Relaxed structures: BeHgGeTe4

In BeHgGeTe4, every Hg atom was replaced by Mg, Zn or Cd. Each began in the structure of BeHgGeTe4, and the atoms and the lattice relaxed within its symmetry.

BeHgGeTe4 (I-4), relaxed in WC (GPAW):
{"group": "I-4", "cell": {"a": 5.997, "c": 11.39}, "sites": [["Be", "2d", 0, 0.5, 0.75], ["Ge", "2b", 0, 0, 0.5], ["Hg", "2a", 0, 0, 0], ["Te", "8g", 0.2296, 0.7599, 0.3513]]}

BeHgGeTe4 (I-4), relaxed in mBEEF (VASP):
{"group": "I-4", "cell": {"a": 6.109, "c": 11.5}, "sites": [["Be", "2d", 0, 0.5, 0.75], ["Ge", "2b", 0, 0, 0.5], ["Hg", "2a", 0, 0, 0], ["Te", "8g", 0.2297, 0.2395, 0.6432]]}

BeHgGeTe4 (I-4), relaxed in r2SCAN0 (our DFT code):
{"group": "I-4", "cell": {"a": 6.061, "c": 11.466}, "sites": [["Be", "2d", 0, 0.5, 0.75], ["Ge", "2b", 0, 0, 0.5], ["Hg", "2a", 0, 0, 0], ["Te", "8g", 0.2318, 0.2343, 0.6434]]}

BeMgGeTe4 (I-4), relaxed in PBEsol (our DFT code):
{"group": "I-4", "cell": {"a": 6.035, "c": 11.293}, "sites": [["Be", "2d", 0, 0.5, 0.75], ["Ge", "2b", 0, 0, 0.5], ["Mg", "2a", 0, 0, 0], ["Te", "8g", 0.2336, 0.7617, 0.3529]]}

BeMgGeTe4 (I-4), relaxed in r2SCAN (our DFT code):
{"group": "I-4", "cell": {"a": 6.112, "c": 11.445}, "sites": [["Be", "2d", 0, 0.5, 0.75], ["Ge", "2b", 0, 0, 0.5], ["Mg", "2a", 0, 0, 0], ["Te", "8g", 0.2331, 0.2379, 0.6431]]}

BeMgGeTe4 (I-4), relaxed in WC (GPAW):
{"group": "I-4", "cell": {"a": 6.027, "c": 11.296}, "sites": [["Be", "2d", 0, 0.5, 0.75], ["Ge", "2b", 0, 0, 0.5], ["Mg", "2a", 0, 0, 0], ["Te", "8g", 0.2324, 0.7605, 0.3526]]}

BeMgGeTe4 (I-4), relaxed in mBEEF (VASP):
{"group": "I-4", "cell": {"a": 6.141, "c": 11.434}, "sites": [["Be", "2d", 0, 0.5, 0.75], ["Ge", "2b", 0, 0, 0.5], ["Mg", "2a", 0, 0, 0], ["Te", "8g", 0.2284, 0.242, 0.6417]]}

BeMgGeTe4 (I-4), relaxed in r2SCAN0 (our DFT code):
{"group": "I-4", "cell": {"a": 6.086, "c": 11.389}, "sites": [["Be", "2d", 0, 0.5, 0.75], ["Ge", "2b", 0, 0, 0.5], ["Mg", "2a", 0, 0, 0], ["Te", "8g", 0.2315, 0.2375, 0.6419]]}

BeZnGeTe4 (I-4), relaxed in PBEsol (our DFT code):
{"group": "I-4", "cell": {"a": 5.827, "c": 11.376}, "sites": [["Be", "2d", 0, 0.5, 0.75], ["Ge", "2b", 0, 0, 0.5], ["Te", "8g", 0.2405, 0.745, 0.3568], ["Zn", "2a", 0, 0, 0]]}

BeZnGeTe4 (I-4), relaxed in r2SCAN (our DFT code):
{"group": "I-4", "cell": {"a": 5.904, "c": 11.542}, "sites": [["Be", "2d", 0, 0.5, 0.75], ["Ge", "2b", 0, 0, 0.5], ["Te", "8g", 0.2437, 0.7511, 0.3603], ["Zn", "2a", 0, 0, 0]]}

BeZnGeTe4 (I-4), relaxed in WC (GPAW):
{"group": "I-4", "cell": {"a": 5.819, "c": 11.374}, "sites": [["Be", "2d", 0, 0.5, 0.75], ["Ge", "2b", 0, 0, 0.5], ["Te", "8g", 0.2396, 0.7437, 0.3567], ["Zn", "2a", 0, 0, 0]]}

BeZnGeTe4 (I-4), relaxed in mBEEF (VASP):
{"group": "I-4", "cell": {"a": 5.959, "c": 11.499}, "sites": [["Be", "2d", 0, 0.5, 0.75], ["Ge", "2b", 0, 0, 0.5], ["Te", "8g", 0.243, 0.2468, 0.6391], ["Zn", "2a", 0, 0, 0]]}

BeZnGeTe4 (I-4), relaxed in r2SCAN0 (our DFT code):
{"group": "I-4", "cell": {"a": 5.882, "c": 11.503}, "sites": [["Be", "2d", 0, 0.5, 0.75], ["Ge", "2b", 0, 0, 0.5], ["Te", "8g", 0.2427, 0.7535, 0.3611], ["Zn", "2a", 0, 0, 0]]}

BeCdGeTe4 (I-4), relaxed in PBEsol (our DFT code):
{"group": "I-4", "cell": {"a": 6.012, "c": 11.366}, "sites": [["Be", "2d", 0, 0.5, 0.75], ["Cd", "2a", 0, 0, 0], ["Ge", "2b", 0, 0, 0.5], ["Te", "8g", 0.232, 0.7613, 0.3523]]}

BeCdGeTe4 (I-4), relaxed in r2SCAN (our DFT code):
{"group": "I-4", "cell": {"a": 6.118, "c": 11.483}, "sites": [["Be", "2d", 0, 0.5, 0.75], ["Cd", "2a", 0, 0, 0], ["Ge", "2b", 0, 0, 0.5], ["Te", "8g", 0.2317, 0.2353, 0.6444]]}

BeCdGeTe4 (I-4), relaxed in WC (GPAW):
{"group": "I-4", "cell": {"a": 5.997, "c": 11.374}, "sites": [["Be", "2d", 0, 0.5, 0.75], ["Cd", "2a", 0, 0, 0], ["Ge", "2b", 0, 0, 0.5], ["Te", "8g", 0.2309, 0.7595, 0.3522]]}

BeCdGeTe4 (I-4), relaxed in mBEEF (VASP):
{"group": "I-4", "cell": {"a": 6.162, "c": 11.463}, "sites": [["Be", "2d", 0, 0.5, 0.75], ["Cd", "2a", 0, 0, 0], ["Ge", "2b", 0, 0, 0.5], ["Te", "8g", 0.226, 0.2394, 0.6432]]}

BeCdGeTe4 (I-4), relaxed in r2SCAN0 (our DFT code):
{"group": "I-4", "cell": {"a": 6.088, "c": 11.437}, "sites": [["Be", "2d", 0, 0.5, 0.75], ["Cd", "2a", 0, 0, 0], ["Ge", "2b", 0, 0, 0.5], ["Te", "8g", 0.2302, 0.2349, 0.6432]]}
